Relaxed surfaces of NbSe2 (P63/mmc)

Miller indices refer to the conventional cell with roughly a = 3.5 Å, c = 13.5 Å. A slab's termination, or an adsorbate's site, needn't be the most stable one. Unless it was free, the lattice is the bulk crystal's, which may come from another functional.

A (0001) slab (2 Nb and 4 Se atoms), relaxed in RPBE:
6
Lattice="3.4516 0 0 -1.7258 2.9892 0 0 0 24.575" pbc="T T F"
Se 1.726 0.996 6.216
Nb 0 1.993 7.915
Se 1.726 0.996 9.614
Se 0 1.993 14.961
Nb 1.726 0.996 16.66
Se 0 1.993 18.359

A (0001) slab with H added as an adsorbate (1 H, 6 Nb and 12 Se atoms), relaxed in RPBE with the first 9 atoms held:
19
Lattice="0 5.9784 0 -5.1775 2.9892 0 0 0 24.575" pbc="T T F"
Se -1.726 0.996 4.966
Se -3.452 3.986 4.966
Se 0 3.986 4.966
Nb -3.452 1.993 6.665
Nb 0 1.993 6.665
Nb -1.726 4.982 6.665
Se -1.726 0.996 8.364
Se -3.452 3.986 8.364
Se 0 3.986 8.364
Se -0.045 1.949 13.721
Se -1.79 4.945 13.733
Se -3.512 7.954 13.721
Nb -0.057 3.932 15.406
Nb -3.501 3.957 15.446
Nb -1.801 6.952 15.406
Se -0.1 1.979 17.128
Se -3.513 7.892 17.128
Se -1.645 5.029 17.209
H -3.085 4.197 17.316

A (0001) slab with H added as an adsorbate (1 H, 6 Nb and 12 Se atoms), relaxed in RPBE with the first 9 atoms held:
19
Lattice="0 5.9784 0 -5.1775 2.9892 0 0 0 24.575" pbc="T T F"
Se -1.726 0.996 4.966
Se -3.452 3.986 4.966
Se 0 3.986 4.966
Nb -3.452 1.993 6.665
Nb 0 1.993 6.665
Nb -1.726 4.982 6.665
Se -1.726 0.996 8.364
Se -3.452 3.986 8.364
Se 0 3.986 8.364
Se -5.131 4.963 13.66
Se -1.674 4.952 13.662
Se -3.412 7.941 13.66
Nb -3.41 3.963 15.346
Nb -1.685 6.95 15.346
Nb -5.122 6.943 15.382
Se -3.327 2.007 17.1
Se -5.127 4.867 17.1
Se -1.713 4.975 17.056
H -4.793 6.753 17.211

A (0001) slab with H added as an adsorbate (1 H, 6 Nb and 12 Se atoms), relaxed in RPBE with the first 9 atoms held:
19
Lattice="0 5.9784 0 -5.1775 2.9892 0 0 0 24.575" pbc="T T F"
Se -1.726 0.996 4.966
Se -3.452 3.986 4.966
Se 0 3.986 4.966
Nb -3.452 1.993 6.665
Nb 0 1.993 6.665
Nb -1.726 4.982 6.665
Se -1.726 0.996 8.364
Se -3.452 3.986 8.364
Se 0 3.986 8.364
Se -0.08 2.039 13.581
Se -1.806 5.029 13.581
Se -3.531 2.039 13.718
Nb -1.728 0.998 15.301
Nb -0.158 3.987 15.3
Nb -3.532 4.122 15.3
Se -3.532 2.039 16.866
Se -0.08 2.039 17.036
Se -1.806 5.028 17.036
H -3.532 2.039 18.356

A (0001) slab with H added as an adsorbate (1 H, 6 Nb and 12 Se atoms), relaxed in RPBE with the first 9 atoms held:
19
Lattice="0 5.9784 0 -5.1775 2.9892 0 0 0 24.575" pbc="T T F"
Se -1.726 0.996 4.966
Se -3.452 3.986 4.966
Se 0 3.986 4.966
Nb -3.452 1.993 6.665
Nb 0 1.993 6.665
Nb -1.726 4.982 6.665
Se -1.726 0.996 8.364
Se -3.452 3.986 8.364
Se 0 3.986 8.364
Se -3.408 1.967 13.703
Se 0 2.044 13.703
Se -1.77 4.957 13.703
H 0 0 15.422
Nb -1.673 0.966 15.419
Nb -3.505 3.955 15.419
Nb 0 4.047 15.419
Se -3.407 1.967 17.135
Se 0 2.044 17.135
Se -1.77 4.956 17.135

A (0001) slab with OH added as an adsorbate (1 H, 6 Nb, 1 O and 12 Se atoms), relaxed in RPBE with the first 9 atoms held:
20
Lattice="0 5.9784 0 -5.1775 2.9892 0 0 0 24.575" pbc="T T F"
Se -1.726 0.996 4.966
Se -3.452 3.986 4.966
Se 0 3.986 4.966
Nb -3.452 1.993 6.665
Nb 0 1.993 6.665
Nb -1.726 4.982 6.665
Se -1.726 0.996 8.364
Se -3.452 3.986 8.364
Se 0 3.986 8.364
Se -0.089 2.058 13.207
Se -1.785 5.085 13.205
Se -3.376 1.998 13.355
Nb -3.577 4.068 14.855
Nb -0.082 4.117 14.852
Nb -1.602 0.955 15.067
Se -1.87 4.837 16.621
Se -5.096 5.233 16.626
Se -4.243 2.488 16.842
O -2.638 7.415 17.12
H -2.033 1.962 17.68

A (0001) slab with OH added as an adsorbate (1 H, 6 Nb, 1 O and 12 Se atoms), relaxed in RPBE with the first 9 atoms held:
20
Lattice="0 5.9784 0 -5.1775 2.9892 0 0 0 24.575" pbc="T T F"
Se -1.726 0.996 4.966
Se -3.452 3.986 4.966
Se 0 3.986 4.966
Nb -3.452 1.993 6.665
Nb 0 1.993 6.665
Nb -1.726 4.982 6.665
Se -1.726 0.996 8.364
Se -3.452 3.986 8.364
Se 0 3.986 8.364
Se -0.076 1.825 13.826
Se -1.726 4.984 13.77
Se -3.375 7.804 13.826
Nb -3.382 3.888 15.404
Nb -0.069 3.888 15.404
Nb -1.726 6.972 15.788
Se -4.836 5.071 17.133
Se -3.793 8.06 17.133
Se -1.726 4.719 17.198
O -1.726 1.496 18.058
H -1.726 6.642 18.573

A (0001) slab with OH added as an adsorbate (1 H, 6 Nb, 1 O and 12 Se atoms), relaxed in RPBE with the first 9 atoms held:
20
Lattice="0 5.9784 0 -5.1775 2.9892 0 0 0 24.575" pbc="T T F"
Se -1.726 0.996 4.966
Se -3.452 3.986 4.966
Se 0 3.986 4.966
Nb -3.452 1.993 6.665
Nb 0 1.993 6.665
Nb -1.726 4.982 6.665
Se -1.726 0.996 8.364
Se -3.452 3.986 8.364
Se 0 3.986 8.364
Se -3.452 1.993 13.405
Se -1.726 4.982 13.405
Se 0 1.993 13.641
Nb -3.326 3.913 15.15
Nb 0 4.131 15.15
Nb -1.852 6.902 15.15
Se 0 1.993 16.594
Se -3.452 1.993 16.903
Se -1.726 4.982 16.903
O 0 1.993 18.376
H 0 1.993 19.337

A (0001) slab with OH added as an adsorbate (1 H, 6 Nb, 1 O and 12 Se atoms), relaxed in RPBE with the first 9 atoms held:
20
Lattice="0 5.9784 0 -5.1775 2.9892 0 0 0 24.575" pbc="T T F"
Se -1.726 0.996 4.966
Se -3.452 3.986 4.966
Se 0 3.986 4.966
Nb -3.452 1.993 6.665
Nb 0 1.993 6.665
Nb -1.726 4.982 6.665
Se -1.726 0.996 8.364
Se -3.452 3.986 8.364
Se 0 3.986 8.364
Se -1.701 4.212 13.379
Se -3.424 7.2 13.379
Se -5.156 4.211 13.553
Nb -3.33 3.158 15.109
Nb -1.802 6.144 15.117
Nb -5.152 6.321 15.109
Se -5.162 4.215 16.602
Se -1.704 4.209 16.857
Se -3.43 7.202 16.859
O -0.05 1.199 18.452
H -4.6 4.884 18.733

A (0001) slab with OH added as an adsorbate (1 H, 6 Nb, 1 O and 12 Se atoms), relaxed in RPBE with the first 9 atoms held:
20
Lattice="0 5.9784 0 -5.1775 2.9892 0 0 0 24.575" pbc="T T F"
Se -1.726 0.996 4.966
Se -3.452 3.986 4.966
Se 0 3.986 4.966
Nb -3.452 1.993 6.665
Nb 0 1.993 6.665
Nb -1.726 4.982 6.665
Se -1.726 0.996 8.364
Se -3.452 3.986 8.364
Se 0 3.986 8.364
Se -3.383 1.953 13.575
Se 0 2.073 13.575
Se -1.795 4.942 13.575
Nb -1.842 1.064 15.366
Nb 0 3.851 15.366
Nb -3.335 4.053 15.366
O 0 0 15.504
H 0 0 16.5
Se -3.313 1.913 17.217
Se 0 2.152 17.217
Se -1.864 4.902 17.217

A (0001) slab (6 Nb and 12 Se atoms), relaxed in RPBE with the first 9 atoms held:
18
Lattice="0 5.9784 0 -5.1775 2.9892 0 0 0 24.575" pbc="T T F"
Se -1.726 0.996 4.966
Se -3.452 3.986 4.966
Se 0 3.986 4.966
Nb -3.452 1.993 6.665
Nb 0 1.993 6.665
Nb -1.726 4.982 6.665
Se -1.726 0.996 8.364
Se -3.452 3.986 8.364
Se 0 3.986 8.364
Se -0.026 1.494 13.414
Se -1.752 4.483 13.414
Se -3.478 7.472 13.414
Nb -3.478 3.487 15.112
Nb -0.026 3.486 15.112
Nb -1.751 6.477 15.112
Se -0.026 1.494 16.811
Se -1.752 4.483 16.811
Se -3.478 7.472 16.811

A (0001) slab with H added as an adsorbate (1 H, 8 Nb and 16 Se atoms), relaxed in RPBE with the first 12 atoms held:
25
Lattice="6.9033 0 0 -3.4516 5.9784 0 0 0 24.575" pbc="T T F"
Se 1.726 0.996 4.966
Se 5.177 0.996 4.966
Se 0 3.986 4.966
Se 3.452 3.986 4.966
Nb 0 1.993 6.665
Nb 3.452 1.993 6.665
Nb -1.726 4.982 6.665
Nb 1.726 4.982 6.665
Se 1.726 0.996 8.364
Se 5.177 0.996 8.364
Se 0 3.986 8.364
Se 3.452 3.986 8.364
Se 3.533 2.026 13.65
Se 1.795 5.036 13.65
Se 0.057 2.026 13.651
Se -1.657 5.022 13.846
Nb 5.245 1.036 15.37
Nb 1.795 1.192 15.381
Nb 0.204 3.947 15.381
Nb 3.386 3.948 15.381
Se -1.657 5.022 16.884
Se 0.056 2.025 17.118
Se 3.533 2.025 17.118
Se 1.795 5.036 17.118
H -1.654 5.023 18.379

A (0001) slab with H added as an adsorbate (1 H, 8 Nb and 16 Se atoms), relaxed in RPBE with the first 12 atoms held:
25
Lattice="6.9033 0 0 -3.4516 5.9784 0 0 0 24.575" pbc="T T F"
Se 1.726 0.996 4.966
Se 5.177 0.996 4.966
Se 0 3.986 4.966
Se 3.452 3.986 4.966
Nb 0 1.993 6.665
Nb 3.452 1.993 6.665
Nb -1.726 4.982 6.665
Nb 1.726 4.982 6.665
Se 1.726 0.996 8.364
Se 5.177 0.996 8.364
Se 0 3.986 8.364
Se 3.452 3.986 8.364
Se 0.045 2.034 13.642
Se 3.486 2.041 13.643
Se -1.692 5.029 13.642
Se 1.767 5.025 13.712
Nb 1.781 1.032 15.339
Nb 5.23 1.11 15.347
Nb -0.015 3.985 15.347
Nb 3.518 4.014 15.375
Se 0.052 2.029 17.058
Se 3.49 1.998 17.073
Se -1.654 5.047 17.073
Se 1.622 5.109 17.113
H 3.053 4.275 17.235

A (0001) slab with H added as an adsorbate (1 H, 8 Nb and 16 Se atoms), relaxed in RPBE with the first 12 atoms held:
25
Lattice="6.9033 0 0 -3.4516 5.9784 0 0 0 24.575" pbc="T T F"
Se 1.726 0.996 4.966
Se 5.177 0.996 4.966
Se 0 3.986 4.966
Se 3.452 3.986 4.966
Nb 0 1.993 6.665
Nb 3.452 1.993 6.665
Nb -1.726 4.982 6.665
Nb 1.726 4.982 6.665
Se 1.726 0.996 8.364
Se 5.177 0.996 8.364
Se 0 3.986 8.364
Se 3.452 3.986 8.364
Se 0 2.026 13.642
Se -1.697 4.965 13.642
Se 1.697 4.965 13.642
Se 3.452 1.993 13.716
H 0 0 15.372
Nb 1.671 0.965 15.373
Nb 5.233 0.965 15.373
Nb 0 3.986 15.373
Nb 3.452 4.049 15.373
Se 3.452 1.993 17.031
Se 0 2.026 17.104
Se -1.697 4.965 17.104
Se 1.697 4.965 17.104

A (0001) slab with N added as an adsorbate (1 N, 8 Nb and 16 Se atoms), relaxed in RPBE with the first 12 atoms held:
25
Lattice="6.9033 0 0 -3.4516 5.9784 0 0 0 24.575" pbc="T T F"
Se 1.726 0.996 4.966
Se 5.177 0.996 4.966
Se 0 3.986 4.966
Se 3.452 3.986 4.966
Nb 0 1.993 6.665
Nb 3.452 1.993 6.665
Nb -1.726 4.982 6.665
Nb 1.726 4.982 6.665
Se 1.726 0.996 8.364
Se 5.177 0.996 8.364
Se 0 3.986 8.364
Se 3.452 3.986 8.364
Se 0 1.993 13.599
Se 3.452 1.982 13.634
Se -1.717 4.987 13.634
Se 1.717 4.987 13.634
Nb 1.678 1.024 15.331
Nb 5.226 1.024 15.331
Nb 0 3.93 15.331
Nb 3.452 3.986 15.297
Se 3.452 1.899 17.1
Se 0 1.993 17.07
Se -1.645 5.029 17.1
Se 1.645 5.029 17.1
N 3.452 3.986 17.391

A (0001) slab with N added as an adsorbate (1 N, 8 Nb and 16 Se atoms), relaxed in RPBE with the first 12 atoms held:
25
Lattice="6.9033 0 0 -3.4516 5.9784 0 0 0 24.575" pbc="T T F"
Se 1.726 0.996 4.966
Se 5.177 0.996 4.966
Se 0 3.986 4.966
Se 3.452 3.986 4.966
Nb 0 1.993 6.665
Nb 3.452 1.993 6.665
Nb -1.726 4.982 6.665
Nb 1.726 4.982 6.665
Se 1.726 0.996 8.364
Se 5.177 0.996 8.364
Se 0 3.986 8.364
Se 3.452 3.986 8.364
Se 3.452 1.993 13.638
Se 0 2.062 13.653
Se -1.666 4.948 13.653
Se 1.666 4.948 13.653
N 0 0 15.396
Nb 1.772 1.023 15.397
Nb 5.131 1.023 15.397
Nb 3.452 3.932 15.397
Nb 0 3.986 15.396
Se 0 2.064 17.141
Se -1.664 4.946 17.141
Se 1.664 4.946 17.141
Se 3.452 1.993 17.157

A (0001) slab with O added as an adsorbate (6 Nb, 1 O and 12 Se atoms), relaxed in RPBE with the first 9 atoms held:
19
Lattice="0 5.9784 0 -5.1775 2.9892 0 0 0 24.575" pbc="T T F"
Se -1.726 0.996 4.966
Se -3.452 3.986 4.966
Se 0 3.986 4.966
Nb -3.452 1.993 6.665
Nb 0 1.993 6.665
Nb -1.726 4.982 6.665
Se -1.726 0.996 8.364
Se -3.452 3.986 8.364
Se 0 3.986 8.364
Se -1.726 4.89 13.647
Se -3.451 7.879 13.647
Se 0 1.901 13.811
Nb -3.37 3.846 15.385
Nb 0 3.989 15.385
Nb -1.807 6.835 15.385
Se 0 1.903 16.971
Se -1.726 4.89 17.122
Se -3.452 7.879 17.122
O 0 1.909 18.643

A (0001) slab with O added as an adsorbate (6 Nb, 1 O and 12 Se atoms), relaxed in RPBE with the first 9 atoms held:
19
Lattice="0 5.9784 0 -5.1775 2.9892 0 0 0 24.575" pbc="T T F"
Se -1.726 0.996 4.966
Se -3.452 3.986 4.966
Se 0 3.986 4.966
Nb -3.452 1.993 6.665
Nb 0 1.993 6.665
Nb -1.726 4.982 6.665
Se -1.726 0.996 8.364
Se -3.452 3.986 8.364
Se 0 3.986 8.364
Se -0.019 1.726 13.498
Se -1.687 4.816 13.498
Se -3.38 7.719 13.478
Nb -3.39 3.781 15.126
Nb -5.152 6.707 15.126
Nb -1.768 6.788 15.331
Se -1.683 4.542 16.861
Se -4.957 4.848 16.861
Se -3.755 7.935 17.036
O -2.21 7.043 17.365

A (0001) slab with O added as an adsorbate (6 Nb, 1 O and 12 Se atoms), relaxed in RPBE with the first 9 atoms held:
19
Lattice="0 5.9784 0 -5.1775 2.9892 0 0 0 24.575" pbc="T T F"
Se -1.726 0.996 4.966
Se -3.452 3.986 4.966
Se 0 3.986 4.966
Nb -3.452 1.993 6.665
Nb 0 1.993 6.665
Nb -1.726 4.982 6.665
Se -1.726 0.996 8.364
Se -3.452 3.986 8.364
Se 0 3.986 8.364
Se -3.264 1.885 13.62
Se 0 2.209 13.62
Se -1.913 4.874 13.62
O 0 0 15.276
Nb -1.749 1.01 15.413
Nb -3.428 3.999 15.413
Nb 0 3.958 15.413
Se -3.328 1.922 17.203
Se 0 2.135 17.203
Se -1.849 4.911 17.203

A (0001) slab with CO added as an adsorbate (1 C, 6 Nb, 1 O and 12 Se atoms), relaxed in RPBE with the first 9 atoms held:
20
Lattice="0 5.9784 0 -5.1775 2.9892 0 0 0 24.575" pbc="T T F"
Se -1.726 0.996 4.966
Se -3.452 3.986 4.966
Se 0 3.986 4.966
Nb -3.452 1.993 6.665
Nb 0 1.993 6.665
Nb -1.726 4.982 6.665
Se -1.726 0.996 8.364
Se -3.452 3.986 8.364
Se 0 3.986 8.364
Se -1.737 4.459 13.472
Se -3.44 7.448 13.472
Se 0 1.556 13.842
Nb -3.165 3.395 15.324
Nb -2.013 6.384 15.324
C 0 0.15 15.363
Nb 0 3.804 15.357
Se 0 1.572 16.897
Se -1.769 4.484 17.195
Se -3.408 7.474 17.195
O 0 1.193 18.511

A (0001) slab with CO added as an adsorbate (1 C, 6 Nb, 1 O and 12 Se atoms), relaxed in RPBE with the first 9 atoms held:
20
Lattice="0 5.9784 0 -5.1775 2.9892 0 0 0 24.575" pbc="T T F"
Se -1.726 0.996 4.966
Se -3.452 3.986 4.966
Se 0 3.986 4.966
Nb -3.452 1.993 6.665
Nb 0 1.993 6.665
Nb -1.726 4.982 6.665
Se -1.726 0.996 8.364
Se -3.452 3.986 8.364
Se 0 3.986 8.364
Se -5.173 3.033 13.544
Se -1.721 3.033 13.545
Se -3.447 6.022 13.545
Nb -3.447 2.037 15.243
Nb -5.173 5.025 15.243
Nb -1.721 5.026 15.243
Se -5.173 3.033 16.941
Se -1.722 3.033 16.941
Se -3.447 6.022 16.941
O -5.12 7.306 21.068
C -0.05 3.271 21.508

A (0001) slab with Cl added as an adsorbate (1 Cl, 8 Nb and 16 Se atoms), relaxed in RPBE with the first 12 atoms held:
25
Lattice="6.9033 0 0 -3.4516 5.9784 0 0 0 24.575" pbc="T T F"
Se 1.726 0.996 4.966
Se 5.177 0.996 4.966
Se 0 3.986 4.966
Se 3.452 3.986 4.966
Nb 0 1.993 6.665
Nb 3.452 1.993 6.665
Nb -1.726 4.982 6.665
Nb 1.726 4.982 6.665
Se 1.726 0.996 8.364
Se 5.177 0.996 8.364
Se 0 3.986 8.364
Se 3.452 3.986 8.364
Se 0 2.001 13.547
Se -1.719 4.978 13.547
Se 1.719 4.978 13.547
Se 3.452 1.993 13.581
Nb 1.712 0.989 15.271
Nb 5.191 0.989 15.271
Nb 0 3.986 15.303
Nb 3.452 4.001 15.271
Se 0 1.958 16.97
Se 3.452 1.993 16.96
Se -1.756 5 16.97
Se 1.756 5 16.97
Cl 0 0 19.326

A (0001) slab with Cl added as an adsorbate (1 Cl, 8 Nb and 16 Se atoms), relaxed in RPBE with the first 12 atoms held:
25
Lattice="6.9033 0 0 -3.4516 5.9784 0 0 0 24.575" pbc="T T F"
Se 1.726 0.996 4.966
Se 5.177 0.996 4.966
Se 0 3.986 4.966
Se 3.452 3.986 4.966
Nb 0 1.993 6.665
Nb 3.452 1.993 6.665
Nb -1.726 4.982 6.665
Nb 1.726 4.982 6.665
Se 1.726 0.996 8.364
Se 5.177 0.996 8.364
Se 0 3.986 8.364
Se 3.452 3.986 8.364
Se -0.034 1.984 13.526
Se -1.75 4.957 13.526
Se 3.423 1.976 13.562
Se 1.698 4.966 13.553
Nb 1.685 0.973 15.237
Nb 5.158 0.989 15.272
Nb -0.044 3.96 15.284
Nb 3.436 3.973 15.272
Se -0.037 1.929 16.951
Se 3.399 1.962 16.953
Se -1.8 4.982 16.951
Se 1.688 4.96 16.952
Cl 0.483 0.279 19.292

A (0001) slab with Cl added as an adsorbate (1 Cl, 8 Nb and 16 Se atoms), relaxed in RPBE with the first 12 atoms held:
25
Lattice="6.9033 0 0 -3.4516 5.9784 0 0 0 24.575" pbc="T T F"
Se 1.726 0.996 4.966
Se 5.177 0.996 4.966
Se 0 3.986 4.966
Se 3.452 3.986 4.966
Nb 0 1.993 6.665
Nb 3.452 1.993 6.665
Nb -1.726 4.982 6.665
Nb 1.726 4.982 6.665
Se 1.726 0.996 8.364
Se 5.177 0.996 8.364
Se 0 3.986 8.364
Se 3.452 3.986 8.364
Se -0.012 1.989 13.503
Se 3.464 1.989 13.503
Se 1.726 4.999 13.503
Se -1.726 4.985 13.755
Nb 5.177 0.999 15.235
Nb 1.726 1.179 15.249
Nb 0.155 3.899 15.249
Nb 3.297 3.899 15.249
Se -1.726 4.985 16.681
Se -0.014 1.987 16.984
Se 3.465 1.987 16.984
Se 1.726 5.001 16.984
Cl -1.726 4.985 18.929

A (0001) slab (8 Nb and 16 Se atoms), relaxed in RPBE with the first 12 atoms held:
24
Lattice="6.9033 0 0 -3.4516 5.9784 0 0 0 24.575" pbc="T T F"
Se 1.726 0.996 4.966
Se 5.177 0.996 4.966
Se 0 3.986 4.966
Se 3.452 3.986 4.966
Nb 0 1.993 6.665
Nb 3.452 1.993 6.665
Nb -1.726 4.982 6.665
Nb 1.726 4.982 6.665
Se 1.726 0.996 8.364
Se 5.177 0.996 8.364
Se 0 3.986 8.364
Se 3.452 3.986 8.364
Se -0.009 2 13.488
Se 3.46 2 13.488
Se -1.726 4.994 13.518
Se 1.726 5.005 13.488
Nb 1.726 1.038 15.191
Nb 5.177 1.009 15.199
Nb 0.025 3.984 15.192
Nb 3.427 3.984 15.192
Se -0.004 2.003 16.902
Se 3.455 2.003 16.902
Se -1.726 4.995 16.868
Se 1.726 4.999 16.902

A (0001) slab with N added as an adsorbate (1 N, 6 Nb and 12 Se atoms), relaxed in RPBE with the first 9 atoms held:
19
Lattice="0 5.9784 0 -5.1775 2.9892 0 0 0 24.575" pbc="T T F"
Se -1.726 0.996 4.966
Se -3.452 3.986 4.966
Se 0 3.986 4.966
Nb -3.452 1.993 6.665
Nb 0 1.993 6.665
Nb -1.726 4.982 6.665
Se -1.726 0.996 8.364
Se -3.452 3.986 8.364
Se 0 3.986 8.364
Se -0.012 1.921 13.653
Se -1.752 4.935 13.653
Se -3.449 7.924 13.653
Nb -0.012 3.93 15.317
Nb -3.464 3.93 15.364
Nb -1.738 6.919 15.364
Se -0.012 1.847 17.153
Se -3.385 1.983 17.154
Se -1.816 4.972 17.153
N -0.012 3.931 17.429

A (0001) slab with N added as an adsorbate (1 N, 6 Nb and 12 Se atoms), relaxed in RPBE with the first 9 atoms held:
19
Lattice="0 5.9784 0 -5.1775 2.9892 0 0 0 24.575" pbc="T T F"
Se -1.726 0.996 4.966
Se -3.452 3.986 4.966
Se 0 3.986 4.966
Nb -3.452 1.993 6.665
Nb 0 1.993 6.665
Nb -1.726 4.982 6.665
Se -1.726 0.996 8.364
Se -3.452 3.986 8.364
Se 0 3.986 8.364
Se -3.379 1.951 13.622
Se 0 2.076 13.622
Se -1.798 4.94 13.622
N 0 0 15.399
Nb -1.784 1.03 15.402
Nb 0 3.918 15.402
Nb -3.393 4.019 15.402
Se -3.381 1.952 17.182
Se 0 2.075 17.182
Se -1.797 4.941 17.182
